Relaxed structures: monolayer Sb2Te3 on PdTe2

The learned potential PET-MAD placed the sheet on the contact. DFT then relaxed the sheet and the contact's outer planes.

The sheet on a slab of the contact (Pd26Sb24Te88), relaxed in r2SCAN+rVV10:
138
Lattice="0 14.7685 0 -12.7899 -7.3843 0 0 0 32.6303" pbc="T T F"
Te -12.134 -5.112 7.122
Te -9.182 -2.272 7.122
Te -2.296 -0.568 7.122
Te -6.231 0.568 7.122
Te -10.166 1.704 7.122
Te -3.279 3.408 7.122
Te -7.215 4.544 7.122
Te -11.15 5.68 7.122
Te -0.328 6.248 7.122
Te -4.263 7.384 7.122
Te -8.199 8.52 7.122
Te -1.312 10.224 7.122
Te -5.247 11.36 7.122
Pd -7.543 -3.976 8.47
Pd -11.478 -2.84 8.47
Pd -4.591 -1.136 8.47
Pd -8.527 0 8.47
Pd -12.462 1.136 8.47
Pd -1.64 1.704 8.47
Pd -5.575 2.84 8.47
Pd -9.511 3.976 8.47
Pd -2.624 5.68 8.47
Pd -6.559 6.816 8.47
Pd -10.494 7.952 8.47
Pd -3.607 9.656 8.47
Pd -0.656 12.497 8.47
Te -9.838 -4.544 9.789
Te -6.887 -1.704 9.789
Te -10.822 -0.568 9.789
Te 0 0 9.789
Te -3.935 1.136 9.789
Te -7.871 2.272 9.789
Te -11.806 3.408 9.789
Te -0.984 3.976 9.789
Te -4.919 5.112 9.789
Te -8.855 6.248 9.789
Te -1.968 7.952 9.789
Te -5.903 9.088 9.789
Te -2.951 11.928 9.789
Te -12.108 -5.113 12.207
Te -9.132 -2.261 12.223
Te -2.309 -0.563 12.211
Te -6.244 0.611 12.218
Te -10.178 1.682 12.217
Te -3.3 3.436 12.227
Te -7.258 4.565 12.241
Te -11.174 5.65 12.215
Te -0.306 6.222 12.232
Te -1.326 10.174 12.242
Te -4.273 7.381 12.283
Te -8.182 8.529 12.257
Te -5.227 11.375 12.259
Pd -11.428 -2.85 13.535
Pd -4.605 -1.097 13.549
Pd -1.637 1.722 13.512
Pd -10.491 7.927 13.537
Pd -0.688 12.469 13.53
Pd -7.515 -3.967 13.58
Pd -8.519 0.014 13.552
Pd -12.459 1.102 13.561
Pd -5.6 2.879 13.552
Pd -9.545 3.952 13.55
Pd -2.61 5.685 13.577
Pd -6.572 6.816 13.6
Pd -3.615 9.649 13.601
Te -0.03 14.746 14.816
Te -9.808 -4.587 14.882
Te -6.887 -1.664 14.923
Te -10.787 -0.588 14.916
Te -3.937 1.206 14.86
Te -7.891 2.285 14.923
Te -11.851 3.376 14.896
Te -0.914 3.974 14.86
Te -4.904 5.126 14.926
Te -8.893 6.194 14.908
Te -1.946 7.948 14.938
Te -2.997 11.966 14.892
Te -5.912 9.085 14.955
Te -6.136 -3.509 18.122
Te -12.563 0.215 18.124
Te -8.285 0.183 18.115
Te -10.36 3.924 18.14
Te -6.155 3.866 18.131
Te -8.262 7.634 18.142
Te -4.03 7.576 18.114
Te -12.514 -7.158 18.224
Te -10.458 -3.449 18.161
Te -4.006 0.124 18.178
Te -1.95 3.879 18.183
Te -1.831 11.253 18.16
Sb -8.283 -2.245 19.84
Sb -10.4 1.431 19.835
Sb -8.273 5.125 19.846
Sb -6.141 8.825 19.82
Sb -1.872 8.8 19.834
Sb -10.403 -5.926 19.906
Sb -4.005 -2.285 19.871
Sb -12.555 -2.242 19.876
Sb -6.165 1.409 19.855
Sb -1.897 1.423 19.931
Sb -12.512 5.112 19.906
Sb -4.045 5.111 19.852
Te -12.55 -4.708 21.839
Te -6.144 -1.051 21.841
Te -1.877 -1.053 21.845
Te -10.416 -1.024 21.82
Te -12.536 2.648 21.842
Te -8.275 2.663 21.822
Te -4.038 2.657 21.848
Te -10.386 6.367 21.849
Te -8.258 -4.71 21.878
Te -6.148 6.369 21.902
Te -1.911 6.356 21.879
Te -4.01 10.023 21.906
Sb -10.394 -3.49 23.847
Sb -6.128 -3.509 23.84
Sb -12.56 0.19 23.843
Sb -8.272 0.198 23.845
Sb -10.409 3.892 23.848
Sb -6.154 3.916 23.841
Sb -8.255 7.6 23.845
Sb -4.026 7.585 23.839
Sb -1.89 11.249 23.846
Sb -12.534 -7.184 23.857
Sb -4.019 0.19 23.853
Sb -1.904 3.904 23.851
Te -10.422 -5.935 25.541
Te -12.555 -2.26 25.535
Te -8.29 -2.252 25.536
Te -4 -2.266 25.545
Te -10.403 1.432 25.527
Te -6.15 1.411 25.531
Te -1.886 1.418 25.536
Te -12.52 5.129 25.536
Te -8.278 5.121 25.541
Te -4.025 5.101 25.553
Te -6.151 8.822 25.564
Te -1.868 8.815 25.552
